Relaxed structures: P63/mmc Al5C3N(0001) on P63/mmc MoSe2(0001)

7 cells of Al5C3N(0001) on 7 of MoSe2(0001), with [4-510] along [5-4-10]; the film is strained by −0.4% and −0.4% in the plane and +0.3% along its normal. The learned potential PET-MAD placed the film on the substrate, for up to three pairs of terminations. DFT then relaxed up to 6 Å on each side of the interface, with the rest of the substrate held and the rest of the film rigid, and the same atoms of each slab alone.

The interface (70 Al, 42 C, 28 Mo, 14 N and 56 Se atoms), relaxed in r2SCAN+rVV10:
210
Lattice="-1.655 8.5995 0 -6.6199 -5.733 0 0 0 60.48" pbc="T T F"
Se -6.615 -1.911 7.737
Se -3.305 -1.911 7.737
Se -4.96 0.955 7.737
Se -1.65 0.955 7.737
Se -6.615 3.822 7.737
Se -3.305 3.822 7.737
Se -1.65 6.688 7.737
Mo -6.617 -3.823 9.392
Mo -4.962 -0.956 9.392
Mo -1.652 -0.956 9.392
Mo -6.617 1.91 9.392
Mo -3.307 1.91 9.392
Mo -4.962 4.777 9.392
Mo -1.652 4.777 9.392
Se -6.617 -1.912 11.041
Se -3.307 -1.912 11.041
Se -4.962 0.954 11.041
Se -1.653 0.954 11.041
Se -6.617 3.821 11.041
Se -3.308 3.821 11.041
Se -1.653 6.687 11.041
Se -6.62 -3.822 14.326
Se -4.965 -0.955 14.326
Se -1.655 -0.956 14.326
Se -6.62 1.911 14.326
Se -3.31 1.911 14.326
Se -4.965 4.777 14.326
Se -1.655 4.777 14.326
Mo -6.62 -1.911 15.985
Mo -3.31 -1.911 15.985
Mo -4.965 0.956 15.985
Mo -1.655 0.955 15.985
Mo -6.62 3.822 15.985
Mo -3.31 3.822 15.985
Mo -1.655 6.689 15.985
Se -6.62 -3.822 17.644
Se -4.965 -0.955 17.644
Se -1.655 -0.956 17.644
Se -6.62 1.911 17.644
Se -3.31 1.911 17.644
Se -4.965 4.777 17.644
Se -1.655 4.777 17.644
Se -6.62 -1.911 20.889
Se -3.31 -1.911 20.889
Se -4.965 0.956 20.889
Se -1.655 0.955 20.889
Se -6.62 3.822 20.889
Se -3.31 3.822 20.889
Se -1.655 6.689 20.889
Mo -6.62 -3.822 22.548
Mo -4.965 -0.955 22.548
Mo -1.655 -0.956 22.548
Mo -6.62 1.911 22.548
Mo -3.31 1.911 22.548
Mo -4.965 4.777 22.548
Mo -1.655 4.777 22.548
Se -6.62 -1.911 24.207
Se -3.31 -1.911 24.207
Se -4.965 0.956 24.207
Se -1.655 0.955 24.207
Se -6.62 3.822 24.207
Se -3.31 3.822 24.207
Se -1.655 6.689 24.207
Se -6.621 -3.799 27.413
Se -4.956 -0.929 27.412
Se -1.65 -0.933 27.414
Se -6.622 1.932 27.412
Se -3.305 1.928 27.415
Se -4.96 4.795 27.412
Se -1.65 4.794 27.412
Mo -6.611 -1.886 29.067
Mo -3.303 -1.89 29.067
Mo -4.965 0.981 29.07
Mo -1.653 0.975 29.076
Mo -6.624 3.842 29.065
Mo -3.302 3.835 29.069
Mo -1.654 6.702 29.067
Se -6.613 -3.787 30.726
Se -4.952 -0.924 30.727
Se -1.646 -0.946 30.731
Se -6.634 1.935 30.73
Se -3.314 1.93 30.734
Se -4.963 4.792 30.714
Se -1.643 4.792 30.733
Al -5.183 -3.279 33.919
Al -4.711 -0.008 33.891
Al -1.634 1.229 33.916
Al -7.3 2.045 33.878
Al -4.233 3.276 33.915
Al -1.167 4.508 33.871
Al -3.761 6.558 33.905
C -5.899 -1.506 34.146
C -5.41 1.77 34.146
C -2.341 3.006 34.149
C -1.868 6.284 34.14
C -6.36 -4.786 34.152
C -2.82 -0.27 34.151
C -4.943 5.054 34.16
Al -6.359 -4.789 36.089
Al -5.899 -1.501 36.084
Al -2.822 -0.272 36.088
Al -5.415 1.77 36.084
Al -2.337 3.01 36.086
Al -4.941 5.054 36.096
Al -1.864 6.281 36.079
C -5.181 -3.277 37.086
C -4.709 -0.002 37.086
C -1.633 1.228 37.084
C -7.305 2.045 37.087
C -4.232 3.276 37.086
C -1.161 4.506 37.088
C -3.76 6.554 37.086
Al -7.069 -3.006 38.082
Al -4.001 -1.773 38.082
Al -0.925 -0.549 38.082
Al -6.598 0.273 38.082
Al -3.523 1.504 38.081
Al -6.123 3.547 38.082
Al -3.048 4.78 38.082
C -7.07 -3.003 39.998
C -3.997 -1.775 39.998
C -0.923 -0.546 39.998
C -6.597 0.273 39.998
C -3.524 1.501 39.998
C -6.124 3.549 39.998
C -3.051 4.777 39.998
Al -5.179 -3.276 40.293
Al -4.706 0 40.293
Al -1.633 1.228 40.293
Al -7.307 2.047 40.293
Al -4.233 3.276 40.293
Al -1.16 4.504 40.293
Al -3.76 6.552 40.293
N -5.179 -3.276 42.29
Al -7.071 -3.004 42.29
Al -3.997 -1.775 42.29
Al -0.924 -0.547 42.29
N -4.706 0 42.29
Al -6.598 0.272 42.29
N -1.633 1.228 42.29
Al -3.525 1.501 42.29
N -7.307 2.047 42.29
N -4.233 3.276 42.29
Al -6.125 3.549 42.29
N -1.16 4.504 42.29
Al -3.052 4.777 42.29
N -3.76 6.552 42.29
Al -5.18 -3.277 44.287
Al -4.707 -0.001 44.287
Al -1.633 1.227 44.287
Al -7.308 2.046 44.287
Al -4.234 3.275 44.287
Al -1.161 4.503 44.287
Al -3.761 6.551 44.287
C -7.071 -3.004 44.584
C -3.998 -1.776 44.584
C -0.924 -0.547 44.584
C -6.598 0.272 44.584
C -3.525 1.5 44.584
C -6.125 3.548 44.584
C -3.052 4.776 44.584
Al -7.071 -3.003 46.501
Al -3.997 -1.775 46.501
Al -0.924 -0.546 46.501
Al -6.598 0.273 46.501
Al -3.524 1.501 46.501
Al -6.125 3.549 46.501
Al -3.051 4.777 46.501
C -5.179 -3.276 47.496
C -4.707 0 47.496
C -1.633 1.228 47.496
C -7.307 2.047 47.496
C -4.234 3.276 47.496
C -1.16 4.504 47.496
C -3.761 6.551 47.496
Al -6.362 -4.778 48.487
Al -5.889 -1.502 48.487
Al -2.815 -0.273 48.487
Al -5.416 1.774 48.487
Al -2.342 3.003 48.487
Al -4.943 5.05 48.487
Al -1.87 6.279 48.487
C -6.358 -4.779 50.398
C -5.885 -1.503 50.398
C -2.812 -0.274 50.398
C -5.412 1.773 50.398
C -2.339 3.002 50.398
C -4.94 5.05 50.398
C -1.866 6.278 50.398
Al -5.177 -3.278 50.721
Al -4.704 -0.002 50.721
Al -1.63 1.227 50.721
Al -7.304 2.046 50.721
Al -4.231 3.274 50.721
Al -1.157 4.503 50.721
Al -3.758 6.55 50.721
Al -6.359 -4.781 52.616
Al -5.887 -1.505 52.616
Al -2.813 -0.276 52.616
Al -5.414 1.771 52.616
Al -2.34 3 52.616
Al -4.941 5.047 52.616
Al -1.867 6.276 52.616
N -5.177 -3.279 52.755
N -4.704 -0.003 52.755
N -1.631 1.226 52.755
N -7.305 2.045 52.755
N -4.232 3.273 52.755
N -1.158 4.502 52.755
N -3.759 6.549 52.755

The strained slab of P63/mmc Al5C3N(0001) alone (70 Al, 42 C and 14 N atoms), relaxed in r2SCAN+rVV10:
126
Lattice="-1.655 8.5995 0 -6.6199 -5.733 0 0 0 32" pbc="T T F"
Al -5.18 -3.274 6.588
Al -4.707 0.002 6.588
Al -1.634 1.231 6.588
Al -7.308 2.049 6.588
Al -4.235 3.278 6.588
Al -1.161 4.506 6.588
Al -3.762 6.554 6.588
C -6.362 -4.776 6.82
C -5.889 -1.499 6.82
C -2.816 -0.271 6.82
C -5.417 1.776 6.82
C -2.344 3.005 6.82
C -4.944 5.053 6.82
C -1.87 6.281 6.82
Al -6.362 -4.775 8.757
Al -5.889 -1.499 8.757
Al -2.815 -0.271 8.757
Al -5.416 1.777 8.757
Al -2.343 3.005 8.757
Al -4.943 5.053 8.757
Al -1.87 6.281 8.757
C -5.179 -3.274 9.758
C -4.706 0.002 9.758
C -1.633 1.231 9.758
C -7.307 2.05 9.758
C -4.234 3.278 9.758
C -1.16 4.507 9.758
C -3.761 6.554 9.758
Al -7.07 -3 10.753
Al -3.997 -1.772 10.753
Al -0.923 -0.543 10.753
Al -6.598 0.276 10.753
Al -3.524 1.504 10.753
Al -6.125 3.552 10.753
Al -3.051 4.78 10.753
C -7.07 -3 12.669
C -3.997 -1.771 12.669
C -0.923 -0.543 12.669
C -6.597 0.276 12.669
C -3.524 1.505 12.669
C -6.124 3.552 12.669
C -3.051 4.781 12.669
Al -5.179 -3.273 12.965
Al -4.706 0.003 12.965
Al -1.633 1.232 12.965
Al -7.307 2.051 12.965
Al -4.233 3.279 12.965
Al -1.16 4.508 12.965
Al -3.76 6.555 12.965
N -5.179 -3.273 14.962
Al -7.071 -3 14.961
Al -3.997 -1.772 14.961
Al -0.924 -0.543 14.961
N -4.706 0.003 14.962
Al -6.598 0.276 14.961
N -1.633 1.232 14.962
Al -3.524 1.505 14.961
N -7.307 2.051 14.962
N -4.233 3.28 14.962
Al -6.125 3.552 14.961
N -1.16 4.508 14.962
Al -3.052 4.781 14.961
N -3.76 6.555 14.962
Al -5.18 -3.274 16.959
Al -4.707 0.003 16.959
Al -1.633 1.231 16.959
Al -7.307 2.05 16.959
Al -4.234 3.279 16.959
Al -1.16 4.507 16.959
Al -3.761 6.555 16.959
C -7.071 -3.001 17.256
C -3.997 -1.772 17.256
C -0.924 -0.544 17.256
C -6.598 0.275 17.256
C -3.524 1.504 17.256
C -6.125 3.551 17.256
C -3.052 4.78 17.256
Al -7.071 -2.999 19.173
Al -3.997 -1.771 19.173
Al -0.923 -0.542 19.173
Al -6.598 0.277 19.173
Al -3.524 1.505 19.173
Al -6.125 3.553 19.173
Al -3.051 4.781 19.173
C -5.179 -3.273 20.168
C -4.707 0.003 20.168
C -1.633 1.232 20.168
C -7.307 2.051 20.168
C -4.234 3.279 20.168
C -1.16 4.508 20.168
C -3.761 6.555 20.168
Al -6.362 -4.774 21.159
Al -5.889 -1.498 21.159
Al -2.815 -0.27 21.159
Al -5.416 1.778 21.159
Al -2.342 3.006 21.159
Al -4.943 5.054 21.159
Al -1.87 6.282 21.159
C -6.358 -4.775 23.07
C -5.885 -1.499 23.07
C -2.812 -0.27 23.07
C -5.412 1.777 23.07
C -2.339 3.006 23.07
C -4.94 5.053 23.07
C -1.866 6.282 23.07
Al -5.176 -3.274 23.393
Al -4.704 0.002 23.393
Al -1.63 1.23 23.393
Al -7.304 2.049 23.393
Al -4.231 3.278 23.393
Al -1.157 4.506 23.393
Al -3.758 6.554 23.393
Al -6.359 -4.777 25.288
Al -5.887 -1.501 25.288
Al -2.813 -0.272 25.288
Al -5.414 1.775 25.288
Al -2.34 3.003 25.288
Al -4.941 5.051 25.288
Al -1.867 6.279 25.288
N -5.177 -3.275 25.427
N -4.704 0.001 25.427
N -1.631 1.229 25.427
N -7.305 2.048 25.427
N -4.232 3.277 25.427
N -1.158 4.505 25.427
N -3.759 6.553 25.427

The interface (70 Al, 42 C, 28 Mo, 14 N and 56 Se atoms), relaxed in r2SCAN+rVV10:
210
Lattice="-1.655 8.5995 0 -6.6199 -5.733 0 0 0 60.48" pbc="T T F"
Se -6.615 -1.911 7.679
Se -3.305 -1.911 7.679
Se -4.96 0.955 7.679
Se -1.65 0.955 7.679
Se -6.615 3.822 7.679
Se -3.305 3.822 7.679
Se -1.65 6.688 7.679
Mo -6.617 -3.823 9.334
Mo -4.962 -0.956 9.334
Mo -1.652 -0.956 9.334
Mo -6.617 1.91 9.334
Mo -3.307 1.91 9.334
Mo -4.962 4.777 9.334
Mo -1.652 4.777 9.334
Se -6.617 -1.912 10.983
Se -3.307 -1.912 10.983
Se -4.962 0.954 10.983
Se -1.653 0.954 10.983
Se -6.617 3.821 10.983
Se -3.308 3.821 10.983
Se -1.653 6.687 10.983
Se -6.62 -3.822 14.267
Se -4.965 -0.955 14.267
Se -1.655 -0.956 14.267
Se -6.62 1.911 14.267
Se -3.31 1.911 14.267
Se -4.965 4.777 14.267
Se -1.655 4.777 14.267
Mo -6.62 -1.911 15.927
Mo -3.31 -1.911 15.927
Mo -4.965 0.956 15.927
Mo -1.655 0.955 15.927
Mo -6.62 3.822 15.927
Mo -3.31 3.822 15.927
Mo -1.655 6.689 15.927
Se -6.62 -3.822 17.586
Se -4.965 -0.955 17.586
Se -1.655 -0.956 17.586
Se -6.62 1.911 17.586
Se -3.31 1.911 17.586
Se -4.965 4.777 17.586
Se -1.655 4.777 17.586
Se -6.62 -1.911 20.83
Se -3.31 -1.911 20.83
Se -4.965 0.956 20.83
Se -1.655 0.955 20.83
Se -6.62 3.822 20.83
Se -3.31 3.822 20.83
Se -1.655 6.689 20.83
Mo -6.62 -3.822 22.49
Mo -4.965 -0.955 22.49
Mo -1.655 -0.956 22.49
Mo -6.62 1.911 22.49
Mo -3.31 1.911 22.49
Mo -4.965 4.777 22.49
Mo -1.655 4.777 22.49
Se -6.62 -1.911 24.149
Se -3.31 -1.911 24.149
Se -4.965 0.956 24.149
Se -1.655 0.955 24.149
Se -6.62 3.822 24.149
Se -3.31 3.822 24.149
Se -1.655 6.689 24.149
Se -6.614 -3.823 27.368
Se -4.961 -0.959 27.367
Se -1.648 -0.954 27.365
Se -6.611 1.914 27.369
Se -3.307 1.915 27.366
Se -4.963 4.779 27.37
Se -1.651 4.78 27.368
Mo -6.617 -1.915 29.023
Mo -3.303 -1.912 29.023
Mo -4.958 0.951 29.022
Mo -1.653 0.957 29.019
Mo -6.615 3.822 29.03
Mo -3.309 3.825 29.025
Mo -1.646 6.693 29.022
Se -6.626 -3.83 30.682
Se -4.958 -0.962 30.677
Se -1.648 -0.948 30.68
Se -6.602 1.907 30.681
Se -3.305 1.912 30.681
Se -4.963 4.787 30.687
Se -1.652 4.785 30.671
N -5.561 -3.254 33.965
N -2.495 -2.031 33.964
N -5.094 0.025 33.968
N -2.018 1.245 33.964
N -7.701 2.068 33.966
N -4.621 3.291 33.961
N -1.546 4.52 33.978
Al -6.748 -4.755 34.09
Al -6.273 -1.481 34.108
Al -3.202 -0.254 34.101
Al -5.808 1.795 34.089
Al -2.73 3.017 34.1
Al -5.327 5.067 34.078
Al -2.259 6.297 34.106
Al -5.561 -3.258 35.991
Al -2.497 -2.032 35.992
Al -5.094 0.025 35.993
Al -2.018 1.246 35.993
Al -7.697 2.069 35.992
Al -4.623 3.294 35.99
Al -1.548 4.521 35.997
C -6.747 -4.755 36.306
C -6.273 -1.482 36.306
C -3.202 -0.255 36.304
C -5.807 1.796 36.307
C -2.731 3.019 36.306
C -5.329 5.067 36.308
C -2.258 6.298 36.305
Al -6.748 -4.757 38.22
Al -6.274 -1.483 38.221
Al -3.202 -0.254 38.22
Al -5.804 1.795 38.221
Al -2.731 3.021 38.22
Al -5.33 5.068 38.221
Al -2.257 6.299 38.22
C -5.567 -3.257 39.216
C -2.493 -2.028 39.216
C -5.094 0.019 39.216
C -2.02 1.248 39.216
C -7.694 2.067 39.216
C -4.621 3.295 39.216
C -1.547 4.524 39.216
Al -4.384 -1.755 40.21
Al -1.311 -0.527 40.21
Al -6.985 0.292 40.21
Al -3.911 1.521 40.21
Al -0.838 2.749 40.21
Al -6.512 3.568 40.21
Al -3.439 4.797 40.21
C -4.384 -1.754 42.127
C -1.311 -0.526 42.127
C -6.985 0.293 42.127
C -3.911 1.522 42.127
C -0.838 2.75 42.127
C -6.512 3.569 42.127
C -3.438 4.798 42.127
Al -5.566 -3.256 42.423
Al -2.492 -2.027 42.423
Al -5.093 0.02 42.423
Al -2.019 1.249 42.423
Al -7.694 2.068 42.423
Al -4.62 3.296 42.423
Al -1.546 4.525 42.423
N -5.566 -3.257 44.421
N -2.493 -2.028 44.421
Al -4.384 -1.756 44.42
Al -1.311 -0.527 44.42
N -5.094 0.019 44.421
Al -6.985 0.292 44.42
N -2.02 1.248 44.421
Al -3.911 1.521 44.42
N -7.694 2.067 44.421
Al -0.838 2.749 44.42
N -4.621 3.295 44.421
Al -6.512 3.568 44.42
N -1.547 4.524 44.421
Al -3.438 4.796 44.42
Al -5.565 -3.257 46.419
Al -2.492 -2.028 46.419
Al -5.093 0.019 46.419
Al -2.019 1.248 46.419
Al -7.693 2.067 46.419
Al -4.62 3.295 46.419
Al -1.546 4.524 46.419
C -4.384 -1.755 46.715
C -1.31 -0.527 46.715
C -6.984 0.292 46.715
C -3.911 1.52 46.715
C -0.837 2.749 46.715
C -6.512 3.568 46.715
C -3.438 4.797 46.715
Al -4.384 -1.759 48.628
Al -1.31 -0.53 48.628
Al -6.985 0.289 48.628
Al -3.911 1.517 48.628
Al -0.838 2.746 48.628
Al -6.512 3.565 48.628
Al -3.438 4.793 48.628
C -5.566 -3.259 49.613
C -2.492 -2.031 49.613
C -5.093 0.017 49.613
C -2.019 1.245 49.613
C -7.694 2.064 49.613
C -4.62 3.293 49.613
C -1.546 4.521 49.613
Al -6.746 -4.761 50.622
Al -6.273 -1.485 50.622
Al -3.2 -0.256 50.622
Al -5.8 1.791 50.622
Al -2.727 3.02 50.622
Al -5.328 5.067 50.622
Al -2.254 6.296 50.622
C -6.751 -4.761 52.563
C -6.278 -1.485 52.563
C -3.205 -0.256 52.563
C -5.805 1.791 52.563
C -2.732 3.02 52.563
C -5.333 5.067 52.563
C -2.259 6.296 52.563
Al -5.569 -3.259 52.812
Al -2.495 -2.031 52.812
Al -5.096 0.017 52.812
Al -2.022 1.245 52.812
Al -7.697 2.064 52.812
Al -4.623 3.293 52.812
Al -1.55 4.521 52.812

The strained slab of P63/mmc Al5C3N(0001) alone (70 Al, 42 C and 14 N atoms), relaxed in r2SCAN+rVV10:
126
Lattice="-1.655 8.5995 0 -6.6199 -5.733 0 0 0 32" pbc="T T F"
N -5.566 -3.255 6.577
N -2.493 -2.027 6.577
N -5.094 0.02 6.577
N -2.02 1.249 6.577
N -7.695 2.068 6.577
N -4.621 3.296 6.577
N -1.548 4.525 6.577
Al -6.749 -4.757 6.713
Al -6.276 -1.481 6.713
Al -3.202 -0.252 6.713
Al -5.803 1.795 6.713
Al -2.73 3.023 6.713
Al -5.33 5.071 6.713
Al -2.257 6.299 6.713
Al -5.567 -3.256 8.604
Al -2.493 -2.027 8.604
Al -5.094 0.02 8.604
Al -2.02 1.249 8.604
Al -7.695 2.068 8.604
Al -4.621 3.297 8.604
Al -1.548 4.525 8.604
C -6.749 -4.757 8.92
C -6.276 -1.481 8.92
C -3.202 -0.252 8.92
C -5.803 1.795 8.92
C -2.73 3.024 8.92
C -5.33 5.071 8.92
C -2.257 6.3 8.92
Al -6.749 -4.756 10.834
Al -6.276 -1.48 10.834
Al -3.203 -0.252 10.834
Al -5.803 1.796 10.834
Al -2.73 3.025 10.834
Al -5.33 5.072 10.834
Al -2.257 6.301 10.834
C -5.567 -3.254 11.83
C -2.493 -2.026 11.83
C -5.094 0.022 11.83
C -2.02 1.25 11.83
C -7.694 2.07 11.83
C -4.621 3.298 11.83
C -1.547 4.526 11.83
Al -4.384 -1.753 12.824
Al -1.311 -0.524 12.824
Al -6.985 0.295 12.824
Al -3.912 1.523 12.824
Al -0.838 2.752 12.824
Al -6.512 3.571 12.824
Al -3.439 4.8 12.824
C -4.384 -1.752 14.742
C -1.311 -0.523 14.742
C -6.985 0.296 14.742
C -3.911 1.524 14.742
C -0.838 2.753 14.742
C -6.512 3.572 14.742
C -3.438 4.8 14.742
Al -5.566 -3.253 15.038
Al -2.492 -2.025 15.038
Al -5.093 0.023 15.038
Al -2.019 1.251 15.038
Al -7.694 2.07 15.038
Al -4.62 3.299 15.038
Al -1.547 4.527 15.038
N -5.567 -3.254 17.035
N -2.493 -2.025 17.035
Al -4.384 -1.753 17.034
Al -1.311 -0.524 17.034
N -5.094 0.022 17.035
Al -6.985 0.295 17.034
N -2.02 1.251 17.035
Al -3.911 1.523 17.034
N -7.694 2.07 17.035
Al -0.838 2.752 17.034
N -4.621 3.298 17.035
Al -6.512 3.571 17.034
N -1.547 4.527 17.035
Al -3.438 4.799 17.034
Al -5.566 -3.254 19.033
Al -2.492 -2.026 19.033
Al -5.093 0.022 19.033
Al -2.019 1.25 19.033
Al -7.693 2.069 19.033
Al -4.62 3.298 19.033
Al -1.546 4.527 19.033
C -4.384 -1.753 19.329
C -1.31 -0.524 19.329
C -6.985 0.295 19.329
C -3.911 1.523 19.329
C -0.838 2.752 19.329
C -6.512 3.571 19.329
C -3.438 4.799 19.329
Al -4.384 -1.756 21.242
Al -1.311 -0.527 21.242
Al -6.985 0.292 21.242
Al -3.911 1.52 21.242
Al -0.838 2.749 21.242
Al -6.512 3.568 21.242
Al -3.438 4.796 21.242
C -5.566 -3.256 22.228
C -2.492 -2.028 22.228
C -5.093 0.02 22.228
C -2.019 1.248 22.228
C -7.694 2.067 22.228
C -4.62 3.296 22.228
C -1.547 4.524 22.228
Al -6.746 -4.758 23.236
Al -6.273 -1.482 23.236
Al -3.2 -0.254 23.236
Al -5.801 1.794 23.236
Al -2.727 3.022 23.236
Al -5.328 5.07 23.236
Al -2.254 6.298 23.236
C -6.751 -4.758 25.177
C -6.278 -1.482 25.177
C -3.205 -0.254 25.177
C -5.806 1.794 25.177
C -2.732 3.022 25.177
C -5.333 5.07 25.177
C -2.259 6.298 25.177
Al -5.569 -3.256 25.426
Al -2.495 -2.028 25.426
Al -5.096 0.02 25.426
Al -2.023 1.248 25.426
Al -7.697 2.067 25.426
Al -4.623 3.296 25.426
Al -1.55 4.524 25.426
